Relaxed crystal structures

Sm3IrGe2 (Pnma), relaxed in r2SCAN:
{"group": "Pnma", "cell": {"a": 11.933, "b": 4.308, "c": 11.365}, "sites": [["Sm", "4c", 0.0556, 0.25, 0.1278], ["Sm", "4c", 0.2248, 0.25, 0.801], ["Sm", "4c", 0.3799, 0.25, 0.0537], ["Ir", "4c", 0.1294, 0.25, 0.3688], ["Ge", "4c", 0.3084, 0.25, 0.5007], ["Ge", "4c", 0.4874, 0.25, 0.8114]]}

Pr4Mg5Ge6 (Cmc21), relaxed in r2SCAN:
{"group": "Cmc2_1", "cell": {"a": 4.464, "b": 19.99, "c": 16.069}, "sites": [["Pr", "4a", 0, 0.0113, 0], ["Pr", "4a", 0, 0.0323, 0.2618], ["Pr", "4a", 0, 0.1661, 0.8007], ["Pr", "4a", 0, 0.1762, 0.4406], ["Mg", "4a", 0, 0.154, 0.1209], ["Mg", "4a", 0, 0.3014, 0.1182], ["Mg", "4a", 0, 0.3409, 0.7627], ["Mg", "4a", 0, 0.3508, 0.4787], ["Mg", "4a", 0, 0.4408, 0.1674], ["Ge", "4a", 0, 0.1147, 0.6178], ["Ge", "4a", 0, 0.2244, 0.9783], ["Ge", "4a", 0, 0.23, 0.262], ["Ge", "4a", 0, 0.429, 0.6241], ["Ge", "4a", 0, 0.4334, 0.8965], ["Ge", "4a", 0, 0.4445, 0.349]]}

Rb3AuGe4 (Pmmn), relaxed in r2SCAN:
{"group": "Pmmn", "origin": 2, "cell": {"a": 6.938, "b": 12.489, "c": 6.134}, "sites": [["Rb", "2a", 0.25, 0.25, 0.07], ["Rb", "4e", 0.25, 0.015, 0.6663], ["Au", "2b", 0.25, 0.75, 0.81], ["Ge", "4e", 0.25, 0.6402, 0.1727], ["Ge", "4f", 0.554, 0.25, 0.5568]]}

RbGe (P-43n), relaxed in r2SCAN:
{"group": "P-43n", "cell": {"a": 13.249}, "sites": [["Rb", "8e", 0.3333, 0.3333, 0.3333], ["Rb", "24i", 0.3365, 0.1399, 0.0649], ["Ge", "8e", 0.0685, 0.0685, 0.0685], ["Ge", "24i", 0.0629, 0.3175, 0.4253]]}
